Relaxed surfaces of YNiZnSi2 (I-4m2)

Miller indices refer to the conventional cell with roughly a = 3.9 Å, c = 10.1 Å. A slab's termination, or an adsorbate's site, needn't be the most stable one. Unless it was free, the lattice is the bulk crystal's, which may come from another functional.

A (112) slab (6 Ni, 12 Si, 6 Y and 6 Zn atoms), relaxed in r2SCAN:
30
Lattice="5.579 0 0 0 5.7517 0 0 0 28.642" pbc="T T F"
Si 0.097 3.312 7.659
Zn 4.036 1.547 7.986
Y 2.786 4.393 8.258
Ni 1.39 1.571 8.407
Si 5.537 5.467 8.605
Si 2.866 2.004 10.09
Zn 1.346 0.191 10.576
Ni 4.217 0.167 10.698
Y 0.002 3.088 10.692
Si 2.775 4.098 11.22
Si 0.03 0.655 12.521
Y 2.794 1.691 13.099
Ni 1.407 4.568 13.133
Zn 4.183 4.579 13.099
Si 0.007 2.724 13.664
Si 2.797 5.061 14.978
Y 0.005 0.342 15.543
Zn 1.394 3.206 15.543
Ni 4.196 3.217 15.509
Si 2.82 1.379 16.121
Si 5.564 3.686 17.422
Ni 1.428 1.866 17.944
Y 2.792 4.697 17.95
Zn 4.135 1.842 18.066
Si 0.076 0.03 18.552
Si 2.748 2.318 20.037
Ni 4.18 0.462 20.235
Y 5.576 3.392 20.384
Zn 1.246 0.486 20.656
Si 2.886 4.473 20.983

A (103) slab (6 Ni, 12 Si, 6 Y and 6 Zn atoms), relaxed in r2SCAN with the first 10 atoms held:
30
Lattice="3.9449 0 0 -1.9725 7.7664 0 0 0 29.3524" pbc="T T F"
Ni 0 3.384 12.76
Si 0 1.016 13.02
Y 0 6.515 13.399
Si 1.972 4.248 13.777
Zn 1.972 1.881 14.037
Ni 0 0.378 15.315
Si 1.972 5.777 15.575
Y 0 3.51 15.954
Si 1.972 1.242 16.332
Zn 0 6.641 16.592
Ni 1.973 1.561 8.048
Si 0.001 6.954 7.99
Si 0.001 2.643 8.414
Y 1.973 4.863 8.362
Zn 0.001 0.209 8.802
Ni 0 6.316 10.339
Si 0 3.966 10.426
Y 1.973 1.719 10.809
Si 1.972 7.258 11.185
Zn 1.973 4.865 11.479
Ni 1.973 5.133 17.871
Si 1.972 2.771 18.144
Y 0 0.477 18.453
Si 0 5.976 18.89
Zn 0 3.561 19.218
Ni 1.972 2.164 20.452
Si 0 7.485 20.736
Y 1.972 5.215 21.007
Zn 0 0.822 21.442
Si 0 3.156 21.599

A (114) slab (12 Ni, 24 Si, 12 Y and 12 Zn atoms), relaxed in r2SCAN with the first 22 atoms held:
60
Lattice="8.0129 0 0 -3.8844 10.46 0 0 0 26.5074" pbc="T T F"
Y 2.186 3.788 11.386
Y 0.244 9.018 11.386
Ni 6.193 0.812 12.32
Si 3.898 1.448 12.262
Zn 5.222 3.427 12.32
Ni 4.251 6.042 12.32
Si 1.956 6.678 12.262
Zn 3.28 8.657 12.32
Si -0.497 2.791 12.377
Si -2.439 8.021 12.377
Y 1.215 0.451 13.254
Y -0.727 5.681 13.254
Si 0.985 3.341 14.13
Si -0.957 8.571 14.13
Zn 4.251 0.091 14.188
Ni 3.28 2.706 14.188
Si 4.603 4.685 14.245
Zn 2.308 5.321 14.188
Ni 1.337 7.936 14.188
Si 2.661 9.915 14.245
Y 6.315 2.345 15.122
Y 4.373 7.575 15.122
Y 0.109 0.073 7.864
Zn -0.747 10.223 8.388
Si -0.31 2.819 8.468
Si -2.21 8.287 8.517
Si 1.568 9.427 8.503
Si 3.447 4.115 8.579
Zn 1.147 4.671 8.692
Ni 2.025 2.261 8.75
Ni 0.032 7.759 8.915
Y 5.125 1.903 9.52
Y 3.183 7.118 9.477
Si 4.886 4.774 10.316
Ni -0.838 4.137 10.432
Zn -1.835 6.783 10.355
Si 2.884 10.026 10.396
Si 2.412 0.829 10.473
Zn 0.133 1.553 10.491
Si 0.474 6.123 10.462
Ni -2.856 9.406 10.569
Ni 0.395 4.686 15.918
Si -1.884 5.177 16.046
Zn -0.634 7.223 16.021
Si -3.868 10.438 16.049
Zn 1.329 1.988 16.14
Si 1.718 6.625 16.109
Ni -1.583 9.797 16.082
Si 3.619 1.327 16.186
Y 3.366 4.217 16.987
Y 1.425 9.457 17.012
Ni 7.317 1.493 17.618
Ni 5.473 6.525 17.758
Zn 4.538 8.897 17.839
Si 5.102 1.825 17.931
Si 0.561 3.408 17.927
Si 3.132 6.959 18.01
Si -1.142 8.466 18.045
Zn 6.215 3.955 18.197
Y 0.345 6.127 18.634

A (110) slab (12 Ni, 24 Si, 12 Y and 12 Zn atoms), relaxed in r2SCAN:
60
Lattice="5.579 0 0 0 10.0599 0 0 0 32.037" pbc="T T F"
Y 0 0 7.794
Si 2.697 1.157 7.763
Si 2.882 8.903 7.763
Zn 4.38 2.621 8.773
Zn 1.199 7.439 8.773
Ni 1.368 2.383 9.177
Ni 4.211 7.677 9.177
Si 2.853 3.832 10.24
Si 2.726 6.228 10.24
Y 0 5.03 10.397
Y 2.789 0 10.548
Si 5.501 1.198 10.497
Si 0.078 8.862 10.497
Zn 1.459 2.555 11.772
Zn 4.12 7.505 11.772
Ni 4.136 2.522 11.89
Ni 1.443 7.538 11.89
Si 0.018 3.848 13.182
Y 2.789 5.03 13.173
Si 5.561 6.212 13.182
Y 0 0 13.269
Si 2.762 1.187 13.267
Si 2.817 8.873 13.267
Ni 1.366 2.515 14.647
Zn 4.213 2.519 14.615
Zn 1.366 7.541 14.615
Ni 4.213 7.545 14.647
Y 2.789 0 16.047
Si 2.785 3.852 15.985
Y 0 5.03 15.99
Si 2.794 6.208 15.985
Si 5.574 1.178 16.052
Si 0.005 8.882 16.052
Zn 1.423 2.511 17.422
Ni 4.155 2.515 17.39
Ni 1.424 7.545 17.39
Zn 4.156 7.549 17.422
Si 5.552 3.843 18.77
Y 2.789 5.03 18.768
Si 0.027 6.217 18.77
Y 0 0 18.864
Si 2.807 1.182 18.855
Si 2.772 8.878 18.855
Ni 1.347 2.508 20.147
Ni 4.232 7.552 20.147
Zn 4.248 2.475 20.265
Zn 1.331 7.585 20.265
Si 2.712 3.832 21.54
Y 0 5.03 21.489
Si 2.867 6.228 21.54
Y 2.789 0 21.64
Si 0.063 1.198 21.797
Si 5.516 8.861 21.797
Ni 4.157 2.647 22.86
Ni 1.422 7.413 22.86
Zn 1.591 2.409 23.264
Zn 3.988 7.651 23.264
Y 2.789 5.03 24.243
Si 5.486 3.873 24.274
Si 0.093 6.186 24.274
